Relaxed point defects in K2PbO2 (P-1)

Each is one defect in a periodic cell, named by the atoms that it adds and removes. Nearby atoms may have rearranged, and its site needn't be the most stable one. Unless it was free, the lattice is the bulk crystal's, which may come from another functional.

One O vacancy (K24O23Pb12, charge +2), loosely relaxed in r2SCAN:
59
Lattice="0.2894 -5.7534 -9.3194 0.2133 7.4398 -9.3254 10.9376 6.6023 -0.0162" pbc="T T T"
K 1.409 1.075 -16.965
O 8.459 4.89 -15.258
Pb 6.887 6 -14.423
K 10.575 6.115 -13.942
Pb 8.416 3.126 -13.785
Pb 1.154 3.188 -13.798
K 2.995 6.171 -13.715
K 4.889 2.647 -13.635
O 6.764 4.538 -12.915
O 10.529 11.002 -12.794
O 2.82 3.809 -12.617
O 10.005 3.807 -12.638
K 2.948 1.405 -10.985
K 6.601 8.023 -10.954
K 8.492 11.223 -10.969
K 1.211 -2.001 -10.914
K 4.797 4.692 -10.863
K 4.759 -1.871 -10.613
Pb 6.675 1.308 -10.595
K 1.08 4.713 -10.576
K 8.367 4.728 -10.581
Pb 10.227 7.934 -10.629
Pb 2.946 7.972 -10.516
O 5.089 2.324 -9.652
O 1.433 -4.305 -9.472
O 8.712 8.884 -9.519
O 0.962 2.151 -9.423
O 8.288 2.153 -9.359
O 10.474 6.096 -9.325
O 4.601 8.829 -9.28
O 6.8 -0.468 -9.185
O 3.174 6.152 -9.189
O 2.776 -0.603 -9.105
O 6.37 6.026 -9.144
O 9.963 12.579 -9.148
K 6.831 10.118 -8.302
Pb 1.178 0.33 -8.071
K 3.028 3.598 -8.086
Pb 8.534 0.335 -8.032
K 10.343 3.579 -8.047
Pb 4.858 6.961 -8.004
K 2.856 -2.942 -7.785
K 4.759 0.555 -7.781
K 6.609 3.688 -7.767
K 10.291 10.254 -7.779
K 8.462 6.823 -7.699
O 1.371 4.467 -6.072
O 8.674 4.531 -6.092
O 1.004 -2.512 -5.868
O 4.581 3.793 -5.902
Pb 3.033 5.062 -4.901
Pb 10.281 5.251 -4.919
K 0.969 2.166 -4.74
K 8.366 2.253 -4.745
K 6.532 5.136 -4.631
Pb 4.546 2.154 -4.4
O 2.95 3.381 -3.446
O 6.205 2.831 -3.256
K 10.041 7.183 -1.637

One O vacancy (K24O23Pb12, charge +1, atomic moments summing to 0.4 μB), loosely relaxed in r2SCAN:
59
Lattice="0.2894 -5.7534 -9.3194 0.2133 7.4398 -9.3254 10.9376 6.6023 -0.0162" pbc="T T T"
K 1.402 1.072 -16.968
O 8.471 4.844 -15.252
Pb 6.845 5.98 -14.334
K 10.469 6.111 -13.939
K 4.902 2.751 -13.756
Pb 8.425 3.122 -13.793
Pb 1.15 3.164 -13.79
K 3.058 6.144 -13.77
O 6.804 4.395 -12.832
O 10.514 10.966 -12.791
O 2.805 3.8 -12.603
O 10.044 3.78 -12.621
K 2.967 1.421 -10.977
K 6.621 8.027 -10.982
K 8.476 11.227 -10.96
K 1.203 -1.996 -10.914
K 4.824 4.666 -10.877
K 4.766 -1.866 -10.611
Pb 6.651 1.338 -10.617
K 1.077 4.717 -10.579
K 8.377 4.744 -10.624
Pb 10.25 7.953 -10.614
Pb 2.935 7.965 -10.537
O 5.082 2.319 -9.599
O 1.441 -4.304 -9.465
O 8.713 8.891 -9.517
O 0.981 2.169 -9.386
O 8.285 2.17 -9.393
O 10.482 6.108 -9.305
O 4.598 8.815 -9.319
O 6.818 -0.468 -9.248
O 3.169 6.144 -9.207
O 9.977 12.589 -9.172
O 2.777 -0.603 -9.116
O 6.368 6.023 -9.143
K 6.809 10.135 -8.228
Pb 1.196 0.332 -8.062
Pb 8.524 0.339 -8.065
K 3.031 3.596 -8.074
K 10.341 3.574 -8.059
Pb 4.85 6.964 -8.02
K 2.894 -2.937 -7.779
K 4.801 0.475 -7.759
K 6.617 3.683 -7.766
K 10.266 10.273 -7.76
K 8.458 6.835 -7.698
O 1.356 4.491 -6.062
O 8.674 4.511 -6.092
O 1.007 -2.544 -5.873
O 4.573 3.84 -5.896
Pb 3.013 5.094 -4.887
Pb 10.288 5.217 -4.915
K 0.961 2.176 -4.743
K 8.324 2.203 -4.726
K 6.537 5.174 -4.633
Pb 4.551 2.196 -4.396
O 2.934 3.403 -3.442
O 6.185 2.902 -3.24
K 10.038 7.2 -1.658

One K vacancy (K23O24Pb12, charge -1), relaxed in r2SCAN:
59
Lattice="0.2894 -5.7534 -9.3194 0.2133 7.4398 -9.3254 10.9376 6.6023 -0.0162" pbc="T T T"
K 1.425 1.089 -16.979
O 5.354 5.577 -15.532
O 8.536 4.852 -15.248
Pb 6.967 6.158 -14.308
K 3.329 5.791 -13.876
K 10.473 6.057 -13.899
Pb 8.33 3.192 -13.76
Pb 1.095 3.063 -13.707
O 6.933 4.576 -12.759
O 10.402 10.909 -12.78
O 10.067 3.735 -12.601
O 2.608 3.731 -12.421
K 4.84 4.535 -11.052
K 3.036 1.449 -11.025
K 6.626 7.999 -11.011
K 1.208 -2.015 -10.905
K 8.419 11.2 -10.916
K 4.766 -1.879 -10.586
Pb 6.645 1.363 -10.595
K 1.019 4.722 -10.566
K 8.416 4.731 -10.579
Pb 2.905 7.937 -10.595
Pb 10.247 7.936 -10.588
O 1.458 -4.313 -9.458
O 5.096 2.305 -9.514
O 8.694 8.873 -9.508
O 0.98 2.146 -9.369
O 8.306 2.191 -9.368
O 4.598 8.752 -9.417
O 6.86 -0.468 -9.276
O 3.142 6.099 -9.298
O 10.478 6.1 -9.26
O 2.756 -0.628 -9.187
O 6.376 5.981 -9.199
O 9.991 12.603 -9.175
Pb 1.236 0.308 -8.066
Pb 8.529 0.339 -8.064
K 3.058 3.576 -8.109
Pb 4.829 6.908 -8.09
K 10.392 3.568 -8.035
K 6.643 10.144 -8.025
K 6.611 3.693 -7.757
K 10.233 10.273 -7.759
K 3.065 -2.963 -7.665
K 4.807 0.31 -7.703
K 8.435 6.854 -7.677
O 1.339 4.471 -6.103
O 8.672 4.567 -6.083
O 4.574 3.951 -5.902
O 0.976 -2.669 -5.835
Pb 2.964 5.163 -4.91
Pb 10.329 5.168 -4.875
K 8.252 2.247 -4.774
K 0.96 2.149 -4.738
K 6.493 5.349 -4.636
Pb 4.537 2.271 -4.432
O 2.919 3.46 -3.453
O 6.164 2.983 -3.262
K 10.022 7.21 -1.675

One Pb vacancy (K24O24Pb11, charge -2), loosely relaxed in r2SCAN:
59
Lattice="0.2894 -5.7534 -9.3194 0.2133 7.4398 -9.3254 10.9376 6.6023 -0.0162" pbc="T T T"
K 1.381 1.124 -16.949
K 6.891 4.588 -16.932
O 4.967 5.524 -15.506
K 10.03 5.759 -14.151
K 5.093 3.408 -14.106
K 3.128 6.196 -13.977
Pb 1.174 3.139 -13.758
Pb 8.571 2.664 -13.474
O 10.477 10.956 -12.79
O 2.777 3.862 -12.574
O 10.141 3.749 -12.439
O 6.89 3.439 -12.192
K 3.085 1.518 -11.056
K 4.85 4.705 -10.957
K 6.605 8.13 -10.972
K 1.231 -1.978 -10.936
K 8.416 11.267 -10.907
Pb 6.551 1.548 -10.712
Pb 10.324 7.886 -10.72
K 4.866 -1.815 -10.552
K 8.429 4.733 -10.555
K 1.079 4.757 -10.608
Pb 2.893 7.971 -10.58
O 8.773 8.888 -9.742
O 1.43 -4.304 -9.468
O 1.014 2.196 -9.487
O 5.047 2.466 -9.504
O 8.265 2.184 -9.387
O 4.572 8.808 -9.414
O 2.783 -0.527 -9.295
O 6.387 6.103 -9.176
O 3.151 6.157 -9.232
O 10.519 6.162 -9.249
O 10.02 12.604 -9.156
O 6.918 -0.6 -9.142
Pb 1.302 0.398 -8.125
Pb 8.495 0.354 -8.085
K 3.045 3.617 -8.082
K 10.34 3.619 -8.09
Pb 4.841 7.017 -8.061
K 10.231 10.2 -7.888
K 2.954 -2.843 -7.78
K 6.614 3.767 -7.776
K 4.881 0.246 -7.654
K 8.477 7.119 -7.655
O 1.266 4.517 -6.073
O 8.647 4.561 -6.077
O 8.5 9.499 -5.992
O 0.93 -2.667 -5.93
O 4.535 4.027 -5.894
Pb 2.897 5.185 -4.877
Pb 10.33 5.197 -4.938
K 0.867 2.214 -4.779
K 8.34 2.26 -4.769
K 6.502 5.288 -4.595
Pb 4.52 2.292 -4.49
O 2.933 3.458 -3.461
O 6.187 2.921 -3.326
K 10.044 7.169 -1.59

One interstitial O atom (K24O25Pb12, charge -2), loosely relaxed in r2SCAN:
61
Lattice="0.2894 -5.7534 -9.3194 0.2133 7.4398 -9.3254 10.9376 6.6023 -0.0162" pbc="T T T"
K 3.191 4.282 -17.077
O 5.254 5.376 -15.43
O 8.461 4.81 -15.253
O 2.852 1.732 -15.021
Pb 6.878 6.014 -14.225
Pb 2.968 -0.326 -14.054
K 4.921 2.999 -14.144
K 3.1 6.032 -13.966
K 10.378 6.129 -13.956
Pb 1.34 2.929 -13.845
Pb 8.454 3.105 -13.811
O 6.886 4.304 -12.798
O 10.095 3.771 -12.653
O 2.842 3.785 -12.583
K 6.636 8.063 -11.074
K 1.264 -2.021 -11.038
K 3.03 1.543 -10.944
K 4.84 4.604 -10.931
Pb 2.964 8.007 -10.836
K 8.373 11.273 -10.817
K 4.753 -1.916 -10.688
K 1.093 4.792 -10.718
K 8.435 4.677 -10.633
Pb 10.214 7.958 -10.606
Pb 6.562 1.363 -10.521
O 1.452 -4.308 -9.713
O 4.603 8.777 -9.531
O 8.684 8.904 -9.496
O 0.957 2.195 -9.426
O 8.279 2.174 -9.394
O 5.063 2.306 -9.37
O 2.776 -0.642 -9.275
O 6.476 5.975 -9.327
O 10.51 6.121 -9.314
O 6.817 -0.453 -9.202
O 3.261 5.994 -9.235
O 9.921 12.595 -9.06
K 10.414 3.525 -8.161
Pb 4.901 6.934 -8.189
Pb 1.283 0.333 -8.145
K 6.626 10.152 -8.092
Pb 8.488 0.389 -7.991
K 3.055 3.655 -7.893
K 1.202 6.851 -7.822
K 10.241 10.285 -7.753
K 4.764 0.194 -7.666
K 6.596 3.746 -7.713
K 8.43 6.837 -7.749
O 8.679 4.534 -6.224
O 1.247 4.511 -6.035
O 0.962 -2.777 -5.909
O 4.435 4.381 -5.625
Pb 10.371 5.325 -5.135
K 1.004 2.16 -4.777
Pb 4.646 2.372 -4.586
K 8.555 2.448 -4.579
K 6.687 5.31 -4.546
O 6.249 2.986 -3.301
O 9.945 4.376 -3.289
O 3.034 2.49 -3.12
K 9.991 6.99 -1.757

One interstitial K atom (K25O24Pb12, charge +1), loosely relaxed in r2SCAN:
61
Lattice="0.2894 -5.7534 -9.3194 0.2133 7.4398 -9.3254 10.9376 6.6023 -0.0162" pbc="T T T"
K 1.428 1.09 -16.989
K 5.539 3.456 -15.478
O 5.302 5.892 -15.427
O 8.364 4.767 -15.316
Pb 6.985 6.105 -14.157
K 10.454 6.078 -14.022
Pb 8.456 3.06 -13.863
K 3.15 6.142 -13.888
Pb 1.117 3.157 -13.836
O 6.682 4.178 -13.018
K 4.786 2.359 -12.855
O 10.458 10.92 -12.83
O 10.033 3.797 -12.663
O 2.722 3.804 -12.605
K 2.757 1.343 -10.951
K 4.782 4.749 -11.008
K 8.498 11.261 -11.024
K 1.153 -1.996 -10.94
K 6.559 8.093 -10.915
Pb 6.884 1.275 -10.702
K 8.349 4.706 -10.727
Pb 10.192 7.967 -10.653
K 4.729 -1.755 -10.601
K 1.049 4.732 -10.634
Pb 3.058 8.042 -10.424
O 5.118 2.247 -10.016
O 8.669 8.913 -9.559
O 1.494 -4.273 -9.443
O 0.896 2.185 -9.38
O 8.366 2.202 -9.373
O 10.424 6.119 -9.353
O 6.894 -0.397 -9.262
O 6.389 5.914 -9.295
O 3.142 6.078 -9.274
O 2.686 -0.543 -9.162
O 10.003 12.607 -9.195
O 4.635 8.728 -8.94
K 6.878 10.383 -8.358
Pb 1.103 0.34 -8.068
K 2.978 3.521 -8.136
K 10.348 3.607 -8.076
Pb 8.593 0.373 -8.05
Pb 4.867 6.633 -8.031
K 6.608 3.59 -7.865
K 4.804 0.468 -7.792
K 8.418 6.818 -7.76
K 10.224 10.271 -7.781
K 2.875 -2.742 -7.732
O 1.35 4.465 -6.128
O 8.645 4.493 -6.13
O 4.547 3.754 -5.959
O 0.955 -2.538 -5.888
Pb 3.014 5.083 -4.979
Pb 10.25 5.203 -4.921
K 0.971 2.177 -4.756
K 8.265 2.192 -4.738
K 6.519 5.141 -4.72
Pb 4.512 2.192 -4.349
O 2.913 3.484 -3.444
O 6.136 2.957 -3.2
K 10.12 7.221 -1.664

One interstitial Pb atom (K24O24Pb13, charge +4), loosely relaxed in r2SCAN:
61
Lattice="0.2894 -5.7534 -9.3194 0.2133 7.4398 -9.3254 10.9376 6.6023 -0.0162" pbc="T T T"
K 1.274 0.959 -17.066
K 2.742 3.794 -16.655
O 5.214 5.205 -15.628
O 8.568 4.951 -15.177
Pb 6.932 6.094 -14.31
K 3.094 6.114 -13.97
K 4.865 2.993 -13.871
K 10.611 6.093 -13.886
Pb 1.066 3.14 -13.709
Pb 8.446 3.189 -13.75
O 6.825 4.494 -12.835
O 10.397 10.905 -12.749
O 2.711 3.865 -12.556
O 10.03 3.788 -12.525
K 4.832 -1.349 -11.352
K 3.005 1.582 -11.086
K 4.823 4.882 -10.971
K 1.231 -2.064 -10.948
K 6.641 8.165 -10.948
K 8.392 11.065 -10.933
K 0.999 4.859 -10.666
Pb 6.602 1.425 -10.631
K 8.405 4.83 -10.631
Pb 10.49 7.824 -10.571
Pb 2.994 8.217 -10.524
O 5.091 2.53 -9.745
O 8.909 8.715 -9.559
O 1.365 -4.349 -9.519
O 8.139 2.024 -9.26
O 1.179 1.966 -9.211
O 10.724 5.977 -9.193
O 3.231 6.399 -9.233
O 9.789 12.51 -9.165
O 6.443 -0.698 -9.087
O 6.383 6.228 -9.069
O 4.674 9.348 -9.118
O 3.184 -0.8 -9.01
Pb 4.836 -1.861 -8.342
K 2.988 3.765 -8.277
Pb 8.41 0.185 -7.963
K 10.261 3.495 -8.035
Pb 1.349 0.172 -7.929
Pb 4.844 6.985 -7.913
K 6.661 3.817 -7.828
K 7.205 9.453 -7.849
K 10.338 10.224 -7.795
K 8.642 6.668 -7.686
K 4.782 1.236 -7.558
O 1.35 4.494 -6.219
O 4.535 3.633 -6.065
O 8.631 4.487 -6.102
O 0.846 -2.569 -5.811
Pb 3.028 5.01 -5.08
K 0.866 2.181 -4.814
K 8.258 2.192 -4.776
Pb 10.188 5.189 -4.841
K 6.508 5.138 -4.749
Pb 4.473 2.072 -4.42
O 2.842 3.363 -3.589
O 6.118 2.862 -3.332
K 9.91 7.187 -1.637

One interstitial Pb atom (K24O24Pb13, charge +2), loosely relaxed in r2SCAN:
61
Lattice="0.2894 -5.7534 -9.3194 0.2133 7.4398 -9.3254 10.9376 6.6023 -0.0162" pbc="T T T"
K 1.33 1.018 -16.923
O 5.219 5.446 -15.47
O 8.58 4.953 -15.315
Pb 10.289 6.085 -14.341
Pb 6.802 6.176 -14.303
K 4.853 3.15 -14.146
K 3.085 6.18 -13.955
Pb 8.486 3.276 -13.806
Pb 1.134 3.218 -13.731
O 6.879 4.426 -12.915
O 10.192 4.361 -12.908
O 10.449 11.029 -12.77
O 2.805 3.916 -12.598
K 1.354 -0.098 -11.842
K 3.251 1.838 -10.997
K 6.459 8.075 -10.991
K 8.319 11.235 -10.953
K 4.883 4.713 -10.948
K 0.986 -2.548 -10.746
Pb 9.873 8.084 -10.728
K 4.696 -1.886 -10.644
Pb 6.621 1.401 -10.61
K 1.054 4.743 -10.617
K 8.312 4.777 -10.632
Pb 2.882 7.804 -10.479
O 0.867 2.134 -9.757
O 10.398 6.132 -9.596
O 2.615 -0.594 -9.522
O 8.335 2.16 -9.454
O 1.36 -4.561 -9.359
O 5.142 2.373 -9.447
O 8.481 8.924 -9.431
O 6.768 -0.447 -9.332
O 4.499 8.734 -9.314
O 6.376 6.01 -9.192
O 3.167 6.024 -9.149
O 9.892 12.499 -9.108
Pb 1.105 0.356 -8.379
K 3.028 3.52 -8.162
Pb 8.429 0.316 -8.077
K 6.573 10.205 -8.103
K 10.255 3.479 -7.968
Pb 4.874 6.903 -8.014
K 10.224 10.151 -7.952
K 2.902 -2.897 -7.771
K 4.682 0.243 -7.803
K 6.618 3.682 -7.726
K 8.454 6.798 -7.74
O 8.628 4.546 -6.074
O 4.421 3.902 -5.971
O 0.982 4.476 -5.976
O 0.921 -2.573 -5.887
Pb 2.917 5.169 -5.058
Pb 10.263 5.248 -4.922
K 0.955 2.116 -4.787
K 8.296 2.195 -4.711
K 6.467 5.223 -4.666
Pb 4.4 2.269 -4.432
O 2.798 3.619 -3.499
O 6.062 2.938 -3.332
K 9.988 6.866 -1.599

One interstitial Pb atom (K24O24Pb13, charge +3, atomic moments summing to 0.9 μB), loosely relaxed in r2SCAN:
61
Lattice="0.2894 -5.7534 -9.3194 0.2133 7.4398 -9.3254 10.9376 6.6023 -0.0162" pbc="T T T"
K 1.274 0.967 -17.054
K 2.774 3.832 -16.662
O 5.214 5.233 -15.541
O 8.566 4.911 -15.189
Pb 6.925 6.074 -14.315
K 3.085 6.111 -13.956
K 4.89 3.004 -13.877
K 10.579 6.101 -13.892
Pb 1.064 3.131 -13.704
Pb 8.445 3.181 -13.741
O 6.852 4.485 -12.81
O 10.39 10.895 -12.743
O 2.714 3.842 -12.555
O 10.055 3.794 -12.537
K 4.842 -1.292 -11.367
K 2.996 1.566 -11.051
K 4.834 4.865 -10.97
K 6.635 8.138 -10.95
K 1.261 -2.061 -10.916
K 8.391 11.096 -10.917
K 1.007 4.839 -10.655
Pb 6.628 1.46 -10.632
K 8.42 4.815 -10.627
Pb 10.455 7.841 -10.582
Pb 2.976 8.13 -10.536
O 5.084 2.531 -9.724
O 1.376 -4.359 -9.494
O 8.878 8.738 -9.544
O 8.196 2.117 -9.303
O 6.55 -0.475 -9.177
O 1.135 2.011 -9.243
O 10.701 5.998 -9.219
O 3.187 6.301 -9.245
O 9.815 12.533 -9.183
O 6.383 6.204 -9.085
O 4.61 9.071 -9.126
O 3.118 -0.734 -8.997
Pb 4.886 -1.879 -8.374
K 2.98 3.739 -8.255
Pb 1.35 0.201 -7.955
Pb 8.423 0.26 -8.008
K 10.275 3.507 -8.043
Pb 4.809 6.961 -7.94
K 6.646 3.817 -7.838
K 7.159 9.373 -7.809
K 10.317 10.245 -7.79
K 8.639 6.659 -7.696
K 4.793 1.199 -7.556
O 1.345 4.491 -6.195
O 8.63 4.486 -6.102
O 4.526 3.623 -6.047
O 0.844 -2.587 -5.809
Pb 3.031 5.022 -5.066
K 0.874 2.173 -4.804
K 8.257 2.184 -4.778
K 6.499 5.158 -4.771
Pb 10.193 5.174 -4.836
Pb 4.477 2.091 -4.393
O 2.846 3.376 -3.576
O 6.128 2.888 -3.319
K 9.937 7.194 -1.649

One interstitial Pb atom (K24O24Pb13, charge +1, atomic moments summing to 0.4 μB), loosely relaxed in r2SCAN:
61
Lattice="0.2894 -5.7534 -9.3194 0.2133 7.4398 -9.3254 10.9376 6.6023 -0.0162" pbc="T T T"
K 1.297 1.014 -16.918
O 5.208 5.458 -15.484
O 8.574 4.909 -15.238
Pb 10.272 6.046 -14.301
Pb 6.813 6.135 -14.278
K 4.865 3.15 -14.169
K 3.103 6.184 -13.955
Pb 8.442 3.127 -13.704
Pb 1.127 3.229 -13.737
O 10.206 4.337 -12.901
O 6.833 4.411 -12.883
O 10.443 11.044 -12.783
O 2.795 3.928 -12.598
K 1.399 -0.099 -11.851
K 3.258 1.866 -10.993
K 4.879 4.725 -10.954
K 6.457 8.07 -10.986
K 8.315 11.244 -10.962
K 0.968 -2.546 -10.762
K 8.324 4.773 -10.665
Pb 9.91 8.097 -10.744
K 4.717 -1.869 -10.645
Pb 6.616 1.403 -10.634
K 1.029 4.752 -10.611
Pb 2.873 7.818 -10.469
O 0.887 2.149 -9.725
O 10.414 6.146 -9.6
O 2.629 -0.598 -9.518
O 8.326 2.169 -9.464
O 5.145 2.39 -9.452
O 8.492 8.931 -9.473
O 1.356 -4.541 -9.341
O 6.782 -0.448 -9.333
O 4.502 8.732 -9.3
O 3.136 6.024 -9.171
O 6.363 6.011 -9.185
O 9.887 12.498 -9.128
Pb 1.121 0.355 -8.37
K 3.018 3.528 -8.161
Pb 8.433 0.335 -8.077
K 10.255 3.482 -7.983
Pb 4.852 6.89 -8.005
K 6.61 10.18 -8.045
K 10.179 10.153 -7.92
K 2.914 -2.881 -7.775
K 4.715 0.25 -7.806
K 6.631 3.68 -7.742
K 8.446 6.82 -7.748
O 8.628 4.526 -6.089
O 4.438 3.894 -5.978
O 1.006 4.47 -6.009
O 0.93 -2.567 -5.897
Pb 2.921 5.172 -5.086
Pb 10.255 5.259 -4.948
K 0.933 2.13 -4.801
K 8.294 2.178 -4.722
K 6.479 5.251 -4.676
Pb 4.393 2.273 -4.431
O 2.802 3.63 -3.5
O 6.066 2.939 -3.336
K 9.971 6.892 -1.616

O in place of one K atom (K23O25Pb12, charge +1), loosely relaxed in r2SCAN:
60
Lattice="0.2894 -5.7534 -9.3194 0.2133 7.4398 -9.3254 10.9376 6.6023 -0.0162" pbc="T T T"
K 1.397 1.089 -16.967
O 5.375 5.5 -15.697
O 5.314 4.079 -15.321
O 8.506 5.03 -15.205
Pb 7.034 6.432 -14.476
K 3.471 5.509 -13.873
K 10.536 6.054 -13.803
Pb 8.066 3.473 -13.658
Pb 1.098 3.012 -13.586
O 7.008 5.235 -12.697
O 10.418 10.901 -12.744
O 9.918 3.727 -12.606
O 2.599 3.665 -12.295
K 3.034 1.397 -10.974
K 4.836 4.581 -10.955
K 6.648 7.864 -11.022
K 1.184 -2.025 -10.886
K 8.4 11.165 -10.897
K 4.757 -1.923 -10.551
Pb 6.631 1.373 -10.563
Pb 2.864 7.879 -10.633
K 0.986 4.707 -10.5
K 8.403 4.769 -10.46
Pb 10.263 7.926 -10.535
O 1.414 -4.355 -9.53
O 5.091 2.315 -9.487
O 4.57 8.703 -9.487
O 8.695 8.842 -9.476
O 6.835 -0.452 -9.253
O 0.977 2.108 -9.289
O 8.287 2.193 -9.34
O 3.121 6.088 -9.284
O 10.468 6.074 -9.236
O 9.966 12.581 -9.156
O 2.737 -0.673 -9.143
O 6.352 5.99 -9.027
Pb 8.526 0.342 -8.068
K 3.041 3.549 -8.101
Pb 4.751 6.972 -8.069
K 6.711 10.045 -8.105
Pb 1.215 0.26 -8.019
K 10.382 3.532 -8.022
K 2.971 -3.05 -7.733
K 4.754 0.332 -7.746
K 6.596 3.678 -7.689
K 10.224 10.265 -7.713
K 8.453 6.858 -7.595
O 1.318 4.451 -6.079
O 8.696 4.601 -6.033
O 4.561 3.844 -5.855
O 0.979 -2.806 -5.784
Pb 2.97 5.092 -4.931
Pb 10.398 5.123 -4.864
K 8.273 2.305 -4.765
K 0.884 2.114 -4.705
K 6.484 5.318 -4.593
Pb 4.521 2.213 -4.36
O 2.9 3.436 -3.447
O 6.163 2.917 -3.235
K 9.958 7.193 -1.704

O in place of one K atom (K23O25Pb12, charge -1), loosely relaxed in r2SCAN:
60
Lattice="0.2894 -5.7534 -9.3194 0.2133 7.4398 -9.3254 10.9376 6.6023 -0.0162" pbc="T T T"
K 1.354 1.089 -16.985
O 5.179 5.279 -15.43
O 8.43 4.698 -15.197
Pb 6.846 5.947 -14.238
K 4.85 2.994 -14.045
K 3.138 6.019 -13.887
K 10.384 5.977 -13.851
K 8.57 9.488 -13.946
Pb 8.375 3.033 -13.693
Pb 1.086 3.12 -13.748
O 6.777 4.292 -12.79
O 10.512 11.05 -12.781
O 10.162 3.568 -12.701
O 2.754 3.733 -12.56
O 9.59 7.781 -12.184
K 3.046 1.44 -11.016
K 6.736 7.833 -11.001
K 1.074 -2.03 -10.941
K 8.445 11.097 -10.914
K 5 4.594 -10.837
K 4.765 -1.951 -10.598
K 1.086 4.729 -10.592
Pb 2.841 7.93 -10.639
Pb 6.632 1.29 -10.515
Pb 10.126 7.937 -10.249
O 1.382 -4.329 -9.513
O 4.531 8.745 -9.473
O 0.989 2.151 -9.417
O 5.06 2.224 -9.44
O 6.826 -0.61 -9.254
O 3.079 6.111 -9.299
O 8.601 8.883 -9.252
O 2.769 -0.637 -9.218
O 8.257 1.988 -9.227
O 9.984 12.468 -9.162
O 10.545 6.154 -9.135
O 6.233 6.05 -8.957
K 10.22 3.579 -8.17
K 3.116 3.616 -8.066
Pb 8.507 0.148 -8.005
Pb 1.366 0.332 -8.026
Pb 4.652 7.009 -8.017
K 6.568 10.072 -8.029
K 2.936 -2.971 -7.774
K 6.66 3.675 -7.783
K 4.858 0.176 -7.645
K 8.334 6.718 -7.582
K 10.235 10.271 -7.6
O 1.387 4.48 -6.09
O 8.647 4.453 -6.07
O 0.96 -2.644 -5.936
O 4.594 3.939 -5.851
Pb 10.311 5.194 -4.982
Pb 2.985 5.139 -4.864
K 1.024 2.12 -4.764
K 6.573 5.156 -4.554
Pb 4.534 2.219 -4.423
O 2.922 3.43 -3.433
O 6.163 2.857 -3.231
K 9.927 7.174 -1.645

O in place of one K atom (K23O25Pb12, charge -3), loosely relaxed in r2SCAN:
60
Lattice="0.2894 -5.7534 -9.3194 0.2133 7.4398 -9.3254 10.9376 6.6023 -0.0162" pbc="T T T"
K 1.503 1.276 -16.99
O 5.426 5.521 -15.539
O 3.489 1.461 -15.337
O 8.557 4.895 -15.232
Pb 6.947 6.137 -14.245
Pb 3.098 -0.271 -14.118
K 4.632 3.435 -14.095
K 10.47 6.153 -13.874
Pb 8.439 3.184 -13.819
Pb 1.09 3.002 -13.644
O 6.864 4.397 -12.832
O 10.416 10.994 -12.712
O 10.09 3.801 -12.608
O 2.64 3.671 -12.385
K 1.286 -1.892 -10.977
K 6.588 8.111 -10.981
K 3.01 1.526 -10.878
K 4.754 4.754 -10.949
K 8.441 11.304 -10.904
Pb 2.921 8.124 -10.708
K 4.759 -1.814 -10.599
K 8.401 4.77 -10.645
K 1.148 4.923 -10.613
Pb 10.226 8.048 -10.566
Pb 6.582 1.469 -10.539
O 1.416 -4.138 -9.576
O 8.686 8.987 -9.472
O 8.282 2.276 -9.363
O 5.067 2.38 -9.392
O 4.57 8.92 -9.447
O 0.949 2.244 -9.322
O 6.471 5.989 -9.309
O 10.462 6.181 -9.285
O 6.848 -0.367 -9.243
O 3.244 6.161 -9.179
O 9.969 12.705 -9.181
O 2.728 -0.548 -9.124
K 10.358 3.648 -8.112
Pb 4.89 7.067 -8.063
K 6.676 10.221 -8.087
Pb 1.183 0.386 -8.038
Pb 8.531 0.438 -8.049
K 3.036 3.77 -7.921
K 6.556 3.835 -7.703
K 8.386 6.893 -7.7
K 10.267 10.41 -7.749
K 2.98 -2.949 -7.606
K 4.767 0.305 -7.604
O 8.654 4.626 -6.053
O 1.257 4.579 -6.03
O 0.847 -2.852 -5.89
O 4.443 4.181 -5.683
Pb 10.415 5.154 -4.9
K 1.066 2.2 -4.72
K 8.291 2.326 -4.74
K 6.472 5.444 -4.609
Pb 4.632 2.344 -4.433
O 6.247 3.107 -3.216
O 3.013 2.669 -3.037
K 10.037 7.274 -1.688

O in place of one K atom (K23O25Pb12, charge -2, atomic moments summing to 0.8 μB), loosely relaxed in r2SCAN:
60
Lattice="0.2894 -5.7534 -9.3194 0.2133 7.4398 -9.3254 10.9376 6.6023 -0.0162" pbc="T T T"
K 1.502 1.294 -17.006
O 3.809 1.408 -15.55
O 5.425 5.51 -15.538
O 8.558 4.905 -15.219
Pb 6.944 6.162 -14.256
K 4.645 3.456 -14.085
K 10.483 6.163 -13.883
Pb 8.422 3.217 -13.787
Pb 1.053 3.026 -13.642
O 6.857 4.454 -12.8
O 10.416 10.975 -12.723
O 10.081 3.826 -12.59
O 2.633 3.645 -12.4
K 1.244 -1.871 -10.951
K 4.733 4.717 -10.993
K 6.6 8.135 -10.97
K 2.999 1.502 -10.89
K 8.45 11.306 -10.892
K 8.396 4.783 -10.621
K 1.121 4.902 -10.614
Pb 10.225 8.05 -10.552
K 4.767 -1.805 -10.55
Pb 6.575 1.469 -10.535
O 1.419 -4.134 -9.589
O 8.677 8.976 -9.457
O 8.272 2.29 -9.366
O 5.055 2.397 -9.408
O 4.543 8.876 -9.398
O 0.947 2.241 -9.31
O 3.174 6.107 -9.263
O 10.443 6.186 -9.267
O 6.847 -0.364 -9.238
O 6.435 5.995 -9.207
O 9.975 12.719 -9.163
O 2.721 -0.54 -9.12
K 10.349 3.647 -8.103
Pb 4.764 6.998 -8.15
K 6.691 10.232 -8.072
Pb 1.177 0.384 -8.022
Pb 8.524 0.45 -8.045
K 3.028 3.688 -7.961
K 6.558 3.777 -7.669
K 10.272 10.419 -7.741
K 2.967 -2.888 -7.602
K 4.768 0.311 -7.6
K 8.415 6.918 -7.643
O 1.326 4.629 -6.033
O 8.651 4.633 -6.05
O 0.847 -2.837 -5.887
O 4.49 4.108 -5.713
Pb 10.405 5.164 -4.902
Pb 2.937 5.46 -4.885
K 1.049 2.223 -4.718
K 8.273 2.32 -4.742
K 6.501 5.405 -4.572
Pb 4.619 2.299 -4.393
O 6.229 3.073 -3.183
O 2.988 2.748 -3.017
K 10.016 7.28 -1.684
Pb 2.674 0.736 -1.45
